Relaxed crystal structures

Zr5Pt3C (P63/mcm), relaxed in r2SCAN:
{"group": "P6_3/mcm", "cell": {"a": 8.175, "c": 5.532}, "sites": [["Zr", "4d", "1/3", "2/3", 0], ["Zr", "6g", 0.229, 0, 0.25], ["Pt", "6g", 0.5921, 0, 0.25], ["C", "2b", 0, 0, 0]]}

V5Si3C (P63/mcm), relaxed in r2SCAN:
{"group": "P6_3/mcm", "cell": {"a": 7.082, "c": 4.907}, "sites": [["V", "4d", "1/3", "2/3", 0], ["V", "6g", 0.2327, 0, 0.25], ["Si", "6g", 0.5918, 0, 0.25], ["C", "2b", 0, 0, 0]]}

V5B3C (Cmcm), relaxed in r2SCAN:
{"group": "Cmcm", "cell": {"a": 3.002, "b": 39.063, "c": 2.956}, "sites": [["V", "4c", 0, 0.4702, 0.25], ["V", "4c", 0, 0.0778, 0.25], ["V", "4c", 0, 0.3718, 0.25], ["V", "4c", 0, 0.1669, 0.25], ["V", "4c", 0, 0.7709, 0.25], ["B", "4c", 0, 0.0134, 0.25], ["B", "4c", 0, 0.3138, 0.25], ["B", "4c", 0, 0.7115, 0.25], ["C", "4c", 0, 0.4208, 0.25]]}

Sc3B5C (P-62m), relaxed in r2SCAN:
{"group": "P-62m", "cell": {"a": 5.313, "c": 3.552}, "sites": [["Sc", "3f", 0.6672, 0, 0], ["B", "3g", 0.323, 0, 0.5], ["B", "2d", "1/3", "2/3", 0.5], ["C", "1b", 0, 0, 0.5]]}

Hf3B5C (P-62m), relaxed in r2SCAN:
{"group": "P-62m", "cell": {"a": 5.33, "c": 3.537}, "sites": [["Hf", "3f", 0.665, 0, 0], ["B", "3g", 0.3252, 0, 0.5], ["B", "2d", "1/3", "2/3", 0.5], ["C", "1b", 0, 0, 0.5]]}

ScHf2B5C (Amm2), relaxed in r2SCAN:
{"group": "Amm2", "cell": {"a": 3.528, "b": 9.207, "c": 5.325}, "sites": [["Sc", "2a", 0, 0, 0.667], ["Hf", "4d", 0, 0.3325, 0.6677], ["C", "2b", 0.5, 0, -0.0011], ["B", "2b", 0.5, 0, 0.3254], ["B", "4e", 0.5, 0.1614, 0.8374], ["B", "4e", 0.5, 0.3334, 0.0005]]}

Sc3B5C (Amm2), relaxed in r2SCAN:
{"group": "Amm2", "cell": {"a": 3.545, "b": 3.07, "c": 15.959}, "sites": [["Sc", "2a", 0, 0, 0.221], ["Sc", "2a", 0, 0, 0.5542], ["Sc", "2a", 0, 0, 0.8901], ["C", "2b", 0.5, 0, 0.0012], ["B", "2b", 0.5, 0, 0.1071], ["B", "2b", 0.5, 0, 0.3336], ["B", "2b", 0.5, 0, 0.446], ["B", "2b", 0.5, 0, 0.6635], ["B", "2b", 0.5, 0, 0.7775]]}

Sc3B5C (Cmcm), relaxed in r2SCAN:
{"group": "Cmcm", "cell": {"a": 9.2, "b": 5.311, "c": 7.109}, "sites": [["Sc", "4a", 0, 0, 0], ["Sc", "8e", 0.3336, 0, 0], ["C", "4c", 0, 0.3338, 0.25], ["B", "4c", 0, 0.6564, 0.25], ["B", "8g", 0.1615, 0.1717, 0.25], ["B", "8g", 0.3336, 0.3331, 0.25]]}
